Relaxed surfaces of NiPS (P213)

Miller indices refer to the conventional cell with roughly a = 5.5 Å. A slab's termination, or an adsorbate's site, needn't be the most stable one. Unless it was free, the lattice is the bulk crystal's, which may come from another functional.

A (100) slab (8 Ni, 8 P and 8 S atoms), relaxed in r2SCAN:
24
Lattice="5.5405 0 0 0 5.5405 0 0 0 23.5239" pbc="T T F"
P 2.124 2.001 6.983
S 0.707 4.855 6.96
Ni 2.779 0.012 7.68
Ni 0.126 2.74 7.713
S 3.448 3.373 7.941
P 4.971 0.607 8.055
S 2.142 0.675 9.782
P 0.647 3.442 9.781
Ni 5.523 0.023 10.351
Ni 2.732 2.829 10.471
S 4.911 2.198 10.99
P 3.387 4.946 10.952
S 0.63 4.969 12.534
P 2.153 2.175 12.572
Ni 2.808 0.059 13.053
Ni 0.017 2.793 13.173
P 4.894 0.671 13.743
S 3.398 3.445 13.742
P 0.569 3.377 15.468
S 2.093 0.603 15.583
Ni 2.761 2.782 15.844
Ni 5.414 5.51 15.811
P 3.416 4.771 16.541
S 4.833 2.084 16.564

A (100) slab with Cl added as an adsorbate (1 Cl, 8 Ni, 8 P and 8 S atoms), relaxed in r2SCAN with the first 14 atoms held:
25
Lattice="5.5405 0 0 0 5.5405 0 0 0 23.5239" pbc="T T F"
P 2.126 2 5.732
S 0.709 4.854 5.712
Ni 2.782 0.011 6.43
Ni 0.128 2.738 6.464
S 3.449 3.372 6.691
P 4.973 0.606 6.808
S 2.142 0.676 8.531
P 0.647 3.442 8.532
Ni 5.523 0.024 9.099
Ni 2.732 2.831 9.221
S 4.911 2.199 9.739
P 3.387 4.947 9.702
P 2.153 2.176 11.322
S 0.63 4.969 11.284
Ni 2.823 0.05 11.812
Ni 0.014 2.791 11.935
P 4.896 0.68 12.486
S 3.4 3.444 12.478
P 0.54 3.378 14.249
S 2.005 0.644 14.375
Ni 5.388 5.524 14.594
Ni 2.697 2.758 14.652
P 3.382 4.765 15.233
S 4.788 2.085 15.364
Cl 3.158 5.064 17.259

A (100) slab with OH added as an adsorbate (1 H, 8 Ni, 1 O, 8 P and 8 S atoms), relaxed in r2SCAN with the first 14 atoms held:
26
Lattice="5.5405 0 0 0 5.5405 0 0 0 23.5239" pbc="T T F"
P 2.126 2 5.732
S 0.709 4.854 5.712
Ni 2.782 0.011 6.43
Ni 0.128 2.738 6.464
S 3.449 3.372 6.691
P 4.973 0.606 6.808
S 2.142 0.676 8.531
P 0.647 3.442 8.532
Ni 5.523 0.024 9.099
Ni 2.732 2.831 9.221
S 4.911 2.199 9.739
P 3.387 4.947 9.702
P 2.153 2.176 11.322
S 0.63 4.969 11.284
Ni 2.82 0.052 11.817
Ni 0.014 2.789 11.939
P 4.895 0.68 12.48
S 3.401 3.44 12.477
S 2.014 0.633 14.347
P 0.551 3.373 14.271
Ni 5.397 5.508 14.58
Ni 2.703 2.75 14.66
P 3.398 4.75 15.239
S 4.782 2.062 15.371
O 3.243 4.951 16.841
H 3.642 0.234 17.156

A (100) slab (8 Ni, 8 P and 8 S atoms), relaxed in HSE06+D4 with the first 14 atoms held:
24
Lattice="5.5405 0 0 0 5.5405 0 0 0 23.5239" pbc="T T F"
P 2.126 2 5.732
S 0.709 4.854 5.712
Ni 2.782 0.011 6.43
Ni 0.128 2.738 6.464
S 3.449 3.372 6.691
P 4.973 0.606 6.808
S 2.142 0.676 8.531
P 0.647 3.442 8.532
Ni 5.523 0.024 9.099
Ni 2.732 2.831 9.221
S 4.911 2.199 9.739
P 3.387 4.947 9.702
P 2.153 2.176 11.322
S 0.63 4.969 11.284
Ni 2.793 0.066 11.794
Ni 0.017 2.797 11.881
P 4.884 0.68 12.445
S 3.419 3.464 12.42
P 0.567 3.309 14.127
S 2.118 0.524 14.222
Ni 2.758 2.691 14.54
Ni 5.428 5.437 14.491
S 4.83 2.019 15.206
P 3.429 4.703 15.188

A (100) slab with Cl added as an adsorbate (1 Cl, 8 Ni, 8 P and 8 S atoms), relaxed in HSE06+D4 with the first 14 atoms held:
25
Lattice="5.5405 0 0 0 5.5405 0 0 0 23.5239" pbc="T T F"
P 2.126 2 5.732
S 0.709 4.854 5.712
Ni 2.782 0.011 6.43
Ni 0.128 2.738 6.464
S 3.449 3.372 6.691
P 4.973 0.606 6.808
S 2.142 0.676 8.531
P 0.647 3.442 8.532
Ni 5.523 0.024 9.099
Ni 2.732 2.831 9.221
S 4.911 2.199 9.739
P 3.387 4.947 9.702
P 2.153 2.176 11.322
S 0.63 4.969 11.284
Ni 2.798 0.054 11.809
Ni 0.005 2.782 11.902
P 4.866 0.68 12.422
S 3.416 3.451 12.403
P 0.496 3.248 14.183
S 1.976 0.501 14.257
Ni 5.363 5.386 14.542
Ni 2.645 2.597 14.633
P 3.346 4.626 15.117
S 4.745 1.958 15.281
Cl 3.138 4.972 17.121

A (100) slab with OH added as an adsorbate (1 H, 8 Ni, 1 O, 8 P and 8 S atoms), relaxed in HSE06+D4 with the first 14 atoms held:
26
Lattice="5.5405 0 0 0 5.5405 0 0 0 23.5239" pbc="T T F"
P 2.126 2 5.732
S 0.709 4.854 5.712
Ni 2.782 0.011 6.43
Ni 0.128 2.738 6.464
S 3.449 3.372 6.691
P 4.973 0.606 6.808
S 2.142 0.676 8.531
P 0.647 3.442 8.532
Ni 5.523 0.024 9.099
Ni 2.732 2.831 9.221
S 4.911 2.199 9.739
P 3.387 4.947 9.702
P 2.153 2.176 11.322
S 0.63 4.969 11.284
Ni 2.797 0.054 11.816
Ni 0.007 2.782 11.904
P 4.868 0.681 12.419
S 3.418 3.445 12.406
S 1.992 0.507 14.231
P 0.513 3.257 14.196
Ni 5.375 5.388 14.522
Ni 2.659 2.609 14.629
P 3.369 4.632 15.132
S 4.747 1.956 15.279
O 3.207 4.876 16.722
H 3.635 0.142 17.032
